Relaxed point defects in Ba5Sc6O14 (Cmc21)

Each is one defect in a periodic cell, named by the atoms that it adds and removes. Nearby atoms may have rearranged, and its site needn't be the most stable one. Unless it was free, the lattice is the bulk crystal's, which may come from another functional.

One interstitial Ag atom (AgBa20O56Sc24, charge +1), relaxed in r2SCAN:
101
Lattice="0 -12.1874 0 12.9332 0 0 6.4666 -6.0937 11.6644" pbc="T T T"
Ba 0.077 -12.014 0.015
Ba 5.695 -5.944 0.235
Ba 1.803 -8.23 0.498
Ba 11.186 -8.248 0.537
Ba 8.174 -2.171 0.56
Ba 4.55 -2.023 0.568
O 6.404 -12.158 1.163
O 12.957 -6.028 1.173
O 12.968 -9.878 1.538
O 6.305 -3.77 1.521
O 10.074 -12.562 1.84
O 2.666 -12.586 1.869
O 9.335 -9.529 1.934
O 3.677 -6.475 1.899
O 9.295 -6.534 1.927
O 12.86 -1.969 1.87
O 3.531 -9.535 1.959
O 6.385 -7.953 2.038
O 2.822 -3.44 1.975
O 10 -3.423 1.952
Sc 8.232 -8.058 2.733
Sc 1.712 -1.947 2.73
Sc 11.069 -1.897 2.701
Sc 4.581 -8.061 2.811
Sc 6.429 -12.003 3.11
Sc 3.006 -11.065 3.103
Sc 9.824 -11.05 3.105
Sc 12.919 -5.922 3.129
Sc 9.533 -4.94 3.12
Sc 3.331 -4.941 3.152
Sc 6.399 -3.634 3.449
Sc 12.908 -9.737 3.466
O 6.432 -13.876 3.782
O 12.889 -7.788 3.803
O 4.732 -11.419 4.034
O 8.111 -11.405 4.049
O 11.235 -5.306 4.063
O 14.583 -5.348 4.107
O 11.266 -10.439 4.35
O 8.057 -4.337 4.311
O 14.536 -10.431 4.381
O 4.763 -4.291 4.382
O 10.918 -13.971 4.642
O 14.857 -14.005 4.664
O 4.398 -7.896 4.728
O 8.455 -7.906 4.65
Ba 4.4 -13.706 5.529
Ba 8.449 -13.725 5.54
Ba 10.878 -7.58 5.562
Ba 14.881 -7.641 5.619
Ba 6.448 -6.315 5.812
Ba 12.899 -12.407 5.881
Ba 4.674 -10.089 6.348
Ba 8.3 -10.099 6.346
Ba 11.164 -3.964 6.361
Ba 14.766 -4.013 6.399
O 6.474 -12.263 6.967
O 12.949 -6.132 7.016
O 6.5 -8.442 7.251
O 12.962 -14.546 7.393
O 9.279 -14.903 7.737
O 10.137 -11.878 7.669
O 15.8 -11.909 7.687
O 9.395 -5.765 7.672
O 16.529 -5.792 7.743
O 16.67 -14.928 7.757
O 15.778 -8.851 7.771
O 10.128 -8.801 7.751
O 12.966 -10.54 7.941
O 6.504 -4.552 7.865
Sc 8.326 -16.482 8.545
Sc 11.106 -10.35 8.548
Sc 17.623 -16.505 8.571
Sc 14.814 -10.4 8.575
Sc 9.814 -13.399 8.897
Sc 16.171 -13.417 8.91
Sc 6.501 -12.335 8.923
Sc 9.65 -7.276 8.925
Sc 16.291 -7.34 8.948
Sc 12.965 -6.262 8.971
Sc 6.54 -8.486 9.168
Sc 12.984 -14.644 9.307
O 6.558 -10.436 9.511
O 13.004 -16.582 9.668
O 8.166 -12.928 9.9
O 17.782 -12.887 9.943
O 11.303 -6.854 9.932
O 14.612 -6.932 9.933
O 17.831 -7.874 10.119
O 8.163 -7.84 10.139
O 11.276 -13.997 10.16
O 14.709 -14.046 10.175
O 8.521 -16.497 10.491
O 17.46 -16.488 10.518
O 10.79 -10.371 10.486
O 15.173 -10.302 10.521
Ba 15.029 -16.85 11.41
Ba 10.967 -16.718 11.405
Ba 8.405 -10.599 11.398
Ag 15.13 -12.243 11.521
Ba 17.684 -10.396 11.45

One interstitial Ag atom (AgBa20O56Sc24, charge +3), loosely relaxed in r2SCAN:
101
Lattice="0 -12.1874 0 12.9332 0 0 6.4666 -6.0937 11.6644" pbc="T T T"
Ba 11.096 -8.278 0.414
Ba 1.877 -8.178 0.533
Ba 4.681 -2.139 0.496
Ba 8.23 -2.146 0.495
O 12.894 -6.121 1.046
O 6.462 -12.193 1.171
O 12.958 -9.819 1.45
O 6.458 -3.751 1.523
O 12.911 -1.708 1.596
O 2.859 -12.375 1.826
O 10.015 -12.412 1.798
O 2.759 -3.287 1.807
O 3.861 -9.357 1.908
O 9.185 -9.385 1.938
O 10.129 -3.305 1.872
O 3.456 -6.353 2.041
O 6.609 -7.169 2.368
Sc 1.75 -1.703 2.405
Sc 11.158 -1.693 2.426
O 10.069 -6.467 2.486
Sc 4.722 -7.748 2.793
Sc 8.448 -7.767 2.879
Sc 12.519 -6.111 2.918
Sc 6.44 -12.089 3.13
Sc 9.716 -10.917 3.083
Sc 3.204 -10.836 3.051
Sc 3.096 -4.745 3.088
Sc 9.661 -4.657 3.216
Sc 12.906 -9.788 3.375
Sc 6.352 -3.715 3.443
O 6.39 -13.961 3.822
O 12.828 -7.835 3.793
O 14.136 -5.024 3.931
O 4.768 -11.468 4.087
O 8.125 -11.525 4.099
O 11.444 -4.802 4.202
Ag 12.899 -3.399 4.177
O 11.295 -10.577 4.257
O 14.61 -10.36 4.27
O 8.087 -4.262 4.337
O 4.572 -4.203 4.306
O 14.46 -14.318 4.394
O 11.466 -14.19 4.431
O 4.415 -7.93 4.704
O 8.511 -8.051 4.785
Ba 4.35 -13.746 5.51
Ba 14.895 -7.707 5.503
Ba 8.407 -13.796 5.563
Ba 10.901 -7.66 5.659
Ba 6.438 -6.376 5.845
Ba 12.942 -12.318 5.974
Ba 8.224 -10.166 6.407
Ba 4.629 -10.117 6.372
Ba 14.774 -4.213 6.604
Ba 11.198 -4.14 6.792
O 6.43 -12.469 6.923
O 12.952 -6.259 7.022
O 6.424 -8.455 7.313
O 13.039 -14.536 7.395
O 15.594 -11.902 7.616
O 10.181 -11.915 7.652
O 15.736 -8.814 7.721
O 9.314 -5.775 7.719
O 16.582 -5.774 7.698
O 9.3 -14.897 7.763
O 16.537 -14.903 7.751
O 12.894 -10.353 7.806
O 10.024 -8.838 7.775
O 6.464 -4.472 7.838
Sc 8.269 -16.439 8.548
Sc 17.59 -16.433 8.538
Sc 11.081 -10.349 8.549
Sc 14.711 -10.334 8.537
Sc 9.828 -13.386 8.94
Sc 15.978 -13.381 8.902
Sc 6.441 -12.465 8.892
Sc 16.293 -7.326 8.905
Sc 9.542 -7.318 8.951
Sc 12.941 -6.388 8.979
Sc 6.445 -8.584 9.232
Sc 12.97 -14.668 9.324
O 12.921 -16.649 9.519
O 6.458 -10.553 9.455
O 17.67 -12.953 9.842
O 8.127 -12.984 9.875
O 11.248 -6.932 9.898
O 14.625 -6.919 9.907
O 17.706 -7.993 10.141
O 11.285 -14.016 10.177
O 14.618 -14.033 10.239
O 8.085 -7.919 10.162
O 8.494 -16.483 10.478
O 17.378 -16.524 10.469
O 10.888 -10.458 10.491
O 14.906 -10.484 10.483
Ba 8.414 -10.66 11.315
Ba 17.395 -10.642 11.284
Ba 10.918 -16.792 11.374
Ba 14.938 -16.811 11.406
Ba 6.484 -17.961 11.469
Ba 12.846 -11.933 11.648

One interstitial Ag atom (AgBa20O56Sc24, charge -1), loosely relaxed in r2SCAN:
101
Lattice="0 -12.1874 0 12.9332 0 0 6.4666 -6.0937 11.6644" pbc="T T T"
Ba 6.464 -5.999 0.098
Ba 4.7 -2.182 0.535
Ba 8.233 -2.182 0.535
Ba 1.845 -8.176 0.594
Ba 11.087 -8.175 0.597
O 6.467 -12.239 1.164
O 12.933 -5.985 1.213
O 12.933 -9.785 1.45
O 2.932 -12.454 1.555
O 10 -12.455 1.555
O 6.466 -3.832 1.61
O 12.932 -1.365 1.717
O 3.774 -6.455 1.887
O 9.158 -6.455 1.889
O 3.545 -9.538 2.046
O 9.387 -9.539 2.048
O 6.466 -8.087 1.966
O 2.831 -3.373 1.984
O 10.101 -3.374 1.983
Sc 1.812 -1.67 2.461
Sc 11.12 -1.671 2.459
Sc 4.659 -8.06 2.768
Sc 8.273 -8.061 2.77
Sc 6.467 -12.017 3.116
Sc 3.399 -4.933 3.115
Sc 9.533 -4.933 3.116
Sc 3.014 -11.203 3.208
Sc 9.918 -11.204 3.209
Sc 12.933 -5.835 3.173
Sc 12.932 -9.661 3.39
Sc 6.465 -3.632 3.526
O 12.932 -7.735 3.752
O 6.467 -13.874 3.853
O 4.821 -11.387 4.062
O 8.112 -11.387 4.064
O 11.13 -5.499 4.131
O 14.737 -5.499 4.131
Ag 12.933 -3.138 4.084
O 10.665 -12.984 4.18
O 15.201 -12.982 4.181
O 11.295 -10.204 4.369
O 14.571 -10.201 4.368
O 4.785 -4.258 4.41
O 8.146 -4.258 4.409
O 4.532 -7.889 4.718
O 8.399 -7.889 4.72
Ba 4.397 -13.679 5.531
Ba 8.535 -13.678 5.533
Ba 10.912 -7.758 5.509
Ba 14.952 -7.755 5.511
Ba 12.932 -12.307 5.761
Ba 6.463 -6.341 5.908
Ba 4.664 -10.098 6.353
Ba 8.265 -10.096 6.354
Ba 11.12 -4.247 6.513
Ba 14.745 -4.249 6.514
O 6.465 -12.274 6.988
O 12.93 -6.205 7.074
O 12.933 -14.592 7.307
O 6.462 -8.479 7.378
O 9.34 -14.913 7.726
O 16.527 -14.914 7.726
O 10.092 -11.887 7.682
O 15.775 -11.885 7.683
O 12.933 -10.509 7.814
O 10.091 -8.848 7.79
O 15.771 -8.848 7.791
O 9.274 -5.791 7.764
O 16.589 -5.791 7.764
O 6.466 -4.452 7.939
Sc 8.305 -16.414 8.578
Sc 17.561 -16.416 8.579
Sc 11.117 -10.392 8.561
Sc 14.748 -10.392 8.564
Sc 9.826 -13.405 8.929
Sc 16.045 -13.404 8.929
Sc 6.467 -12.399 8.949
Sc 9.581 -7.341 8.96
Sc 16.281 -7.341 8.961
Sc 12.93 -6.319 9.037
Sc 12.935 -14.679 9.248
Sc 6.464 -8.597 9.302
O 12.933 -16.625 9.654
O 6.468 -10.54 9.651
O 8.142 -12.984 9.904
O 17.728 -12.983 9.906
O 11.253 -6.926 9.943
O 14.609 -6.926 9.942
O 11.311 -13.942 10.141
O 14.558 -13.941 10.139
O 8.132 -7.956 10.183
O 17.73 -7.96 10.184
O 8.522 -16.38 10.502
O 17.343 -16.381 10.502
O 10.93 -10.455 10.504
O 14.933 -10.455 10.506
Ba 8.478 -10.684 11.416
Ba 17.387 -10.683 11.415
Ba 6.467 -17.899 11.509
Ba 10.899 -16.822 11.545
Ba 14.967 -16.822 11.546

One interstitial Ag atom (AgBa20O56Sc24, atomic moments summing to 0.6 μB), relaxed in r2SCAN:
101
Lattice="0 -12.1874 0 12.9332 0 0 6.4666 -6.0937 11.6644" pbc="T T T"
Ba 6.465 -5.995 0.069
Ba 4.716 -2.195 0.508
Ba 8.215 -2.195 0.508
Ba 1.84 -8.217 0.574
Ba 11.093 -8.216 0.577
O 6.467 -12.234 1.162
O 12.933 -6.017 1.166
O 2.905 -12.422 1.542
O 10.025 -12.421 1.542
O 12.933 -9.832 1.486
O 6.465 -3.842 1.605
O 12.931 -1.593 1.793
O 3.683 -6.463 1.928
O 9.247 -6.464 1.932
O 6.464 -8.009 1.993
O 2.859 -3.365 1.97
O 10.071 -3.366 1.97
O 3.557 -9.548 2.055
O 9.374 -9.547 2.056
Sc 1.874 -1.664 2.432
Sc 11.055 -1.664 2.431
Sc 4.645 -8.042 2.776
Sc 8.282 -8.044 2.777
Sc 6.468 -12.024 3.116
Sc 12.933 -5.9 3.112
Sc 3.38 -4.908 3.123
Sc 9.552 -4.909 3.125
Sc 3.015 -11.184 3.213
Sc 9.918 -11.183 3.214
Sc 12.933 -9.676 3.416
Sc 6.466 -3.639 3.521
O 6.468 -13.882 3.846
O 12.932 -7.743 3.761
Ag 12.929 -3.18 4.027
O 4.811 -11.405 4.064
O 8.123 -11.404 4.067
O 11.246 -5.309 4.115
O 14.619 -5.309 4.114
O 10.699 -13.032 4.18
O 15.166 -13.033 4.181
O 11.288 -10.203 4.391
O 14.58 -10.202 4.391
O 4.776 -4.259 4.405
O 8.155 -4.259 4.405
O 4.505 -7.87 4.723
O 8.426 -7.872 4.724
Ba 4.407 -13.687 5.544
Ba 8.527 -13.686 5.545
Ba 10.909 -7.723 5.524
Ba 14.955 -7.72 5.526
Ba 12.932 -12.282 5.787
Ba 6.465 -6.34 5.911
Ba 4.664 -10.097 6.359
Ba 8.266 -10.095 6.361
Ba 11.116 -4.246 6.57
Ba 14.749 -4.245 6.569
O 6.466 -12.285 6.986
O 12.932 -6.224 7.059
O 12.931 -14.598 7.263
O 6.463 -8.475 7.38
O 9.339 -14.91 7.748
O 16.529 -14.911 7.748
O 10.101 -11.877 7.676
O 15.766 -11.877 7.677
O 12.934 -10.486 7.806
O 10.092 -8.829 7.781
O 15.772 -8.83 7.781
O 9.278 -5.78 7.771
O 16.586 -5.78 7.771
O 6.467 -4.444 7.924
Sc 8.292 -16.412 8.591
Sc 17.574 -16.415 8.592
Sc 11.117 -10.375 8.553
Sc 14.75 -10.376 8.554
Sc 9.829 -13.389 8.93
Sc 16.041 -13.39 8.931
Sc 6.467 -12.409 8.947
Sc 9.572 -7.335 8.966
Sc 16.291 -7.335 8.966
Sc 12.931 -6.334 9.022
Sc 12.932 -14.676 9.223
Sc 6.465 -8.603 9.303
O 12.932 -16.625 9.603
O 6.467 -10.547 9.641
O 8.143 -12.989 9.907
O 17.726 -12.989 9.909
O 11.253 -6.923 9.938
O 14.61 -6.923 9.937
O 11.32 -13.946 10.13
O 14.547 -13.946 10.128
O 8.13 -7.961 10.196
O 17.733 -7.964 10.196
O 8.494 -16.421 10.518
O 17.373 -16.421 10.519
O 10.937 -10.455 10.497
O 14.928 -10.456 10.499
Ba 8.48 -10.695 11.404
Ba 17.386 -10.695 11.404
Ba 10.902 -16.822 11.53
Ba 14.964 -16.822 11.53
Ba 6.467 -17.959 11.556

One interstitial Ag atom (AgBa20O56Sc24, charge +2, atomic moments summing to 0.9 μB), loosely relaxed in r2SCAN:
101
Lattice="0 -12.1874 0 12.9332 0 0 6.4666 -6.0937 11.6644" pbc="T T T"
Ba 1.834 -8.217 0.477
Ba 11.085 -8.214 0.495
Ba 4.669 -2.133 0.501
Ba 8.219 -2.14 0.491
O 12.922 -6.104 1.084
O 6.441 -12.179 1.168
O 12.937 -9.824 1.469
O 6.44 -3.751 1.527
O 12.909 -1.686 1.734
O 2.858 -12.398 1.817
O 9.994 -12.42 1.807
O 3.741 -9.396 1.907
O 9.179 -9.401 1.922
O 2.781 -3.299 1.863
O 10.108 -3.299 1.856
O 3.416 -6.365 1.996
O 9.531 -6.374 2.057
O 6.461 -7.377 2.212
Sc 1.777 -1.712 2.495
Sc 11.108 -1.711 2.494
Sc 4.613 -7.798 2.775
Sc 8.302 -7.805 2.791
Sc 12.897 -6.042 3.012
Sc 6.438 -12.06 3.125
Sc 3.158 -10.88 3.069
Sc 9.721 -10.91 3.073
Sc 3.223 -4.763 3.116
Sc 9.665 -4.738 3.133
Sc 12.905 -9.785 3.394
Sc 6.433 -3.675 3.453
O 6.431 -13.923 3.832
O 12.864 -7.835 3.81
O 4.761 -11.459 4.081
O 8.112 -11.465 4.09
O 11.443 -5.052 4.077
O 14.385 -5.097 4.061
Ag 12.914 -3.357 4.161
O 11.266 -10.511 4.278
O 14.581 -10.4 4.299
O 4.71 -4.238 4.338
O 8.158 -4.232 4.336
O 11.224 -14.195 4.494
O 14.58 -14.185 4.491
O 4.393 -7.917 4.712
O 8.484 -7.946 4.729
Ba 8.5 -13.753 5.524
Ba 4.366 -13.74 5.522
Ba 14.899 -7.703 5.568
Ba 10.89 -7.636 5.593
Ba 6.427 -6.365 5.847
Ba 12.896 -12.356 5.936
Ba 4.65 -10.125 6.371
Ba 8.249 -10.127 6.378
Ba 14.751 -4.173 6.608
Ba 11.128 -4.138 6.63
O 6.447 -12.385 6.94
O 12.929 -6.231 7.019
O 6.444 -8.461 7.328
O 12.94 -14.565 7.367
O 10.191 -11.907 7.633
O 15.681 -11.905 7.642
O 15.769 -8.827 7.75
O 9.314 -5.781 7.707
O 16.573 -5.775 7.717
O 9.285 -14.901 7.755
O 16.564 -14.906 7.759
O 12.926 -10.412 7.806
O 10.066 -8.826 7.751
O 6.464 -4.497 7.855
Sc 8.273 -16.453 8.548
Sc 14.742 -10.359 8.537
Sc 11.108 -10.35 8.535
Sc 17.592 -16.442 8.563
Sc 9.836 -13.386 8.915
Sc 16.017 -13.392 8.922
Sc 6.453 -12.431 8.905
Sc 9.558 -7.321 8.937
Sc 16.299 -7.325 8.927
Sc 12.93 -6.361 8.975
Sc 12.935 -14.673 9.298
Sc 6.457 -8.582 9.252
O 6.458 -10.539 9.526
O 12.928 -16.641 9.559
O 8.147 -12.967 9.861
O 17.705 -12.973 9.873
O 11.247 -6.921 9.902
O 14.616 -6.91 9.899
O 11.266 -14.02 10.176
O 14.595 -14.026 10.191
O 8.109 -7.925 10.162
O 17.734 -7.943 10.161
O 8.483 -16.507 10.48
O 17.382 -16.498 10.496
O 14.925 -10.456 10.48
O 10.91 -10.449 10.474
Ba 8.45 -10.675 11.348
Ba 17.391 -10.668 11.346
Ba 10.919 -16.795 11.392
Ba 14.945 -16.799 11.396
Ba 6.47 -17.985 11.526
Ba 12.907 -11.945 11.647

One interstitial H atom (Ba20HO56Sc24, charge +1), loosely relaxed in r2SCAN:
101
Lattice="0 -12.1874 0 12.9332 0 0 6.4666 -6.0937 11.6644" pbc="T T T"
Ba 12.931 -11.967 0.024
Ba 1.804 -8.199 0.531
Ba 11.126 -8.201 0.532
Ba 4.66 -2.124 0.541
Ba 8.274 -2.126 0.542
O 6.467 -12.149 1.142
O 12.933 -6.056 1.185
O 12.933 -9.819 1.534
O 6.466 -3.75 1.515
O 2.865 -12.515 1.863
O 10.07 -12.514 1.864
O 3.649 -9.483 1.928
O 9.282 -9.483 1.931
O 6.465 -7.764 1.896
O 3.579 -6.431 1.905
O 9.358 -6.432 1.912
O 2.808 -3.394 1.973
O 10.128 -3.395 1.972
O 12.933 -1.634 2.044
Sc 4.673 -7.929 2.679
Sc 8.256 -7.929 2.679
Sc 1.828 -1.815 2.735
Sc 11.106 -1.815 2.735
Sc 6.466 -12.017 3.097
Sc 3.133 -10.991 3.101
Sc 9.801 -10.991 3.103
Sc 12.938 -5.937 3.13
Sc 3.324 -4.904 3.138
Sc 9.617 -4.905 3.141
Sc 6.47 -3.651 3.441
Sc 12.936 -9.722 3.457
O 6.468 -13.886 3.784
O 12.936 -7.783 3.869
O 4.811 -11.41 4.075
O 8.121 -11.409 4.076
O 11.297 -5.352 4.164
O 14.579 -5.352 4.161
O 11.256 -10.356 4.339
O 14.615 -10.357 4.34
O 4.805 -4.305 4.343
O 8.135 -4.304 4.344
O 4.546 -7.913 4.631
O 8.383 -7.916 4.631
O 10.913 -13.93 4.683
O 14.953 -13.932 4.683
Ba 10.76 -7.719 5.464
Ba 15.104 -7.713 5.469
Ba 4.484 -13.677 5.558
Ba 8.45 -13.674 5.561
Ba 12.933 -12.372 5.87
Ba 6.466 -6.323 5.854
H 12.922 -6.004 5.941
Ba 11.043 -3.87 6.34
Ba 14.816 -3.87 6.338
Ba 4.693 -10.117 6.397
Ba 8.234 -10.115 6.398
O 12.934 -6.132 6.898
O 6.464 -12.228 7.007
O 12.93 -14.546 7.334
O 6.461 -8.446 7.362
O 10.078 -11.852 7.697
O 15.786 -11.851 7.697
O 9.358 -5.743 7.714
O 16.506 -5.745 7.712
O 9.237 -14.867 7.781
O 16.623 -14.868 7.778
O 10.102 -8.789 7.753
O 15.761 -8.788 7.755
O 12.932 -10.52 7.863
O 6.464 -4.487 7.883
Sc 8.285 -16.454 8.578
Sc 17.576 -16.454 8.577
Sc 11.101 -10.345 8.554
Sc 14.763 -10.345 8.556
Sc 9.8 -13.367 8.946
Sc 16.065 -13.367 8.945
Sc 9.588 -7.286 8.932
Sc 16.277 -7.286 8.933
Sc 6.467 -12.351 8.969
Sc 12.932 -6.288 8.968
Sc 12.933 -14.658 9.263
Sc 6.466 -8.539 9.288
O 12.933 -16.627 9.582
O 6.467 -10.486 9.649
O 8.131 -12.944 9.931
O 17.735 -12.945 9.929
O 11.308 -6.896 9.889
O 14.558 -6.895 9.891
O 11.277 -14.001 10.148
O 14.587 -13.998 10.147
O 8.132 -7.873 10.169
O 17.733 -7.875 10.17
O 8.477 -16.501 10.52
O 17.386 -16.503 10.518
O 10.907 -10.406 10.496
O 14.957 -10.406 10.498
Ba 10.916 -16.773 11.396
Ba 14.948 -16.772 11.4
Ba 8.475 -10.667 11.42
Ba 17.39 -10.668 11.418
Ba 12.931 -11.944 11.633

One interstitial H atom (Ba20HO56Sc24, charge -1), loosely relaxed in r2SCAN:
101
Lattice="0 -12.1874 0 12.9332 0 0 6.4666 -6.0937 11.6644" pbc="T T T"
Ba 6.466 -5.87 0.024
Ba 12.933 -11.985 0.103
Ba 1.805 -8.182 0.551
Ba 11.13 -8.182 0.55
Ba 4.63 -2.105 0.57
Ba 8.305 -2.107 0.568
O 6.468 -12.175 1.179
O 12.934 -6.102 1.173
O 12.934 -9.794 1.5
O 6.468 -3.741 1.534
O 12.935 -2.451 1.732
O 2.723 -12.536 1.822
O 10.213 -12.537 1.822
O 3.637 -9.508 1.946
O 9.298 -9.51 1.949
O 3.641 -6.415 1.89
O 9.293 -6.418 1.892
O 6.468 -7.809 1.98
O 2.894 -3.34 2.038
O 10.042 -3.34 2.036
Sc 4.649 -7.947 2.721
Sc 8.286 -7.949 2.724
Sc 1.66 -1.854 2.701
Sc 11.277 -1.855 2.701
H 12.935 -12.331 3.075
Sc 6.468 -12.033 3.127
Sc 3.069 -11.032 3.087
Sc 9.866 -11.035 3.09
Sc 12.934 -5.968 3.131
Sc 3.361 -4.897 3.147
Sc 9.572 -4.897 3.146
Sc 12.934 -9.87 3.435
Sc 6.468 -3.644 3.466
O 6.468 -13.89 3.832
O 12.934 -7.859 3.76
O 4.765 -11.461 4.046
O 8.169 -11.46 4.049
O 11.259 -5.372 4.089
O 14.608 -5.371 4.091
O 11.198 -10.285 4.389
O 14.671 -10.284 4.388
O 4.829 -4.314 4.386
O 8.106 -4.315 4.387
O 10.971 -14.045 4.65
O 14.895 -14.046 4.651
O 4.485 -7.871 4.664
O 8.447 -7.873 4.667
Ba 4.402 -13.737 5.546
Ba 8.531 -13.736 5.549
Ba 10.933 -7.694 5.52
Ba 14.934 -7.693 5.52
Ba 12.93 -12.455 5.844
Ba 6.465 -6.319 5.864
Ba 4.636 -10.099 6.338
Ba 8.294 -10.098 6.34
Ba 11.116 -4.025 6.375
Ba 14.747 -4.022 6.373
O 6.466 -12.196 7.01
O 12.933 -6.152 7.011
O 6.464 -8.478 7.339
O 12.93 -14.584 7.357
O 10.095 -11.869 7.696
O 15.773 -11.867 7.697
O 9.309 -5.747 7.72
O 16.556 -5.748 7.718
O 9.295 -14.886 7.794
O 16.568 -14.885 7.792
O 10.101 -8.808 7.772
O 15.765 -8.808 7.773
O 6.464 -4.408 7.843
O 12.933 -10.534 7.922
Sc 8.279 -16.434 8.577
Sc 17.583 -16.434 8.576
Sc 11.092 -10.357 8.589
Sc 14.773 -10.357 8.589
Sc 9.591 -7.287 8.932
Sc 16.279 -7.287 8.933
Sc 9.804 -13.366 8.962
Sc 16.064 -13.365 8.961
Sc 6.468 -12.318 8.973
Sc 12.935 -6.282 8.964
Sc 12.933 -14.658 9.283
Sc 6.468 -8.529 9.271
O 12.935 -16.603 9.657
O 6.467 -10.462 9.68
O 8.13 -12.927 9.935
O 17.739 -12.928 9.934
O 11.267 -6.876 9.923
O 14.604 -6.876 9.923
O 11.279 -13.985 10.176
O 14.587 -13.982 10.174
O 8.116 -7.839 10.156
O 17.753 -7.84 10.157
O 8.464 -16.481 10.52
O 17.399 -16.483 10.519
O 10.879 -10.397 10.531
O 14.988 -10.397 10.531
Ba 10.904 -16.769 11.402
Ba 14.962 -16.769 11.404
Ba 8.406 -10.584 11.527
Ba 17.462 -10.586 11.526

One interstitial H atom (Ba20HO56Sc24, atomic moments summing to 0.6 μB), loosely relaxed in r2SCAN:
101
Lattice="0 -12.1874 0 12.9332 0 0 6.4666 -6.0937 11.6644" pbc="T T T"
Ba 12.932 -11.965 0.013
Ba 6.466 -5.892 0.032
Ba 1.814 -8.207 0.547
Ba 11.119 -8.207 0.547
Ba 4.661 -2.125 0.536
Ba 8.271 -2.126 0.536
O 6.468 -12.166 1.176
O 12.933 -6.059 1.171
O 12.933 -9.835 1.515
O 6.467 -3.748 1.529
O 2.853 -12.534 1.884
O 10.081 -12.533 1.883
O 3.638 -9.496 1.949
O 3.627 -6.429 1.872
O 9.309 -6.431 1.874
O 12.934 -1.863 1.895
O 9.296 -9.496 1.95
O 6.467 -7.794 2.003
O 2.847 -3.382 1.975
O 10.088 -3.383 1.974
Sc 4.648 -7.94 2.729
Sc 8.286 -7.941 2.73
Sc 1.825 -1.839 2.74
Sc 11.108 -1.838 2.74
H 12.934 -12.502 2.903
Sc 6.469 -12.031 3.131
Sc 3.114 -10.999 3.123
Sc 9.821 -10.999 3.124
Sc 12.936 -5.951 3.127
Sc 3.358 -4.916 3.125
Sc 9.578 -4.916 3.125
Sc 12.935 -9.793 3.447
Sc 6.469 -3.643 3.458
O 6.469 -13.888 3.837
O 12.935 -7.829 3.777
O 4.799 -11.421 4.084
O 8.136 -11.421 4.085
O 11.267 -5.344 4.081
O 14.604 -5.344 4.083
O 11.241 -10.335 4.379
O 14.629 -10.335 4.379
O 4.821 -4.32 4.357
O 8.116 -4.32 4.358
O 10.927 -13.99 4.676
O 14.939 -13.992 4.677
O 4.469 -7.873 4.672
O 8.461 -7.875 4.673
Ba 4.445 -13.703 5.591
Ba 8.491 -13.701 5.594
Ba 10.92 -7.654 5.553
Ba 14.945 -7.652 5.555
Ba 12.932 -12.429 5.878
Ba 6.465 -6.316 5.871
Ba 4.655 -10.083 6.363
Ba 8.275 -10.081 6.364
Ba 11.116 -4.019 6.371
Ba 14.746 -4.018 6.372
O 6.465 -12.235 7.018
O 12.932 -6.155 7.002
O 12.93 -14.57 7.353
O 6.463 -8.464 7.363
O 10.09 -11.872 7.702
O 15.777 -11.871 7.701
O 9.312 -5.761 7.714
O 16.555 -5.762 7.712
O 9.303 -14.899 7.789
O 16.561 -14.898 7.787
O 10.099 -8.811 7.779
O 15.767 -8.811 7.78
O 12.932 -10.523 7.854
O 6.465 -4.421 7.864
Sc 8.29 -16.446 8.573
Sc 17.574 -16.444 8.572
Sc 11.107 -10.361 8.563
Sc 14.758 -10.362 8.564
Sc 9.584 -7.292 8.941
Sc 16.285 -7.293 8.941
Sc 9.821 -13.386 8.955
Sc 16.046 -13.384 8.955
Sc 6.468 -12.363 8.974
Sc 12.935 -6.282 8.956
Sc 12.933 -14.665 9.283
Sc 6.467 -8.561 9.291
O 12.935 -16.608 9.655
O 6.468 -10.503 9.673
O 8.138 -12.967 9.927
O 17.73 -12.967 9.926
O 11.269 -6.885 9.915
O 14.602 -6.884 9.916
O 11.285 -13.991 10.182
O 14.581 -13.989 10.18
O 8.122 -7.883 10.177
O 17.746 -7.883 10.178
O 8.464 -16.509 10.519
O 17.4 -16.508 10.518
O 10.923 -10.425 10.508
O 14.943 -10.424 10.508
Ba 10.912 -16.785 11.411
Ba 14.955 -16.785 11.415
Ba 8.486 -10.683 11.435
Ba 17.382 -10.682 11.432
